Relaxed structures: Im-3m V(100) on P63mc AlN(10-10)

5 cells of V(100) on 3 of AlN(10-10), with [001] along [1-210]; the film is strained by +4.1% and +0.1% in the plane and −2.0% along its normal. The learned potential PET-MAD placed the film on the substrate, for up to three pairs of terminations. DFT then relaxed up to 6 Å on each side of the interface, with the rest of the substrate held and the rest of the film rigid, and the same atoms of each slab alone.

The strained slab of Im-3m V(100) alone (V40), relaxed in r2SCAN+rVV10:
40
Lattice="3.1016 0 0 0 14.9154 0 0 0 23.04" pbc="T T F"
V 0.013 1.93 6.605
V 0.013 4.913 6.605
V 0.013 7.896 6.605
V 0.013 10.879 6.605
V 0.013 13.862 6.605
V 1.564 0.439 7.842
V 1.564 3.422 7.842
V 1.564 6.405 7.842
V 1.564 9.389 7.842
V 1.564 12.372 7.842
V 0.014 1.932 9.314
V 0.014 4.915 9.314
V 0.014 7.899 9.314
V 0.014 10.882 9.314
V 0.014 13.865 9.314
V 1.566 0.442 10.805
V 1.566 3.425 10.805
V 1.566 6.408 10.805
V 1.566 9.391 10.805
V 1.566 12.375 10.805
V 0.016 1.934 12.225
V 0.016 4.917 12.225
V 0.016 7.9 12.225
V 0.016 10.883 12.225
V 0.016 13.867 12.225
V 1.565 0.441 13.719
V 1.565 3.425 13.719
V 1.565 6.408 13.719
V 1.565 9.391 13.719
V 1.565 12.374 13.719
V 0.015 1.931 15.196
V 0.015 4.914 15.196
V 0.015 7.897 15.196
V 0.015 10.88 15.196
V 0.015 13.863 15.196
V 1.564 0.438 16.481
V 1.564 3.421 16.481
V 1.564 6.404 16.481
V 1.564 9.387 16.481
V 1.564 12.37 16.481
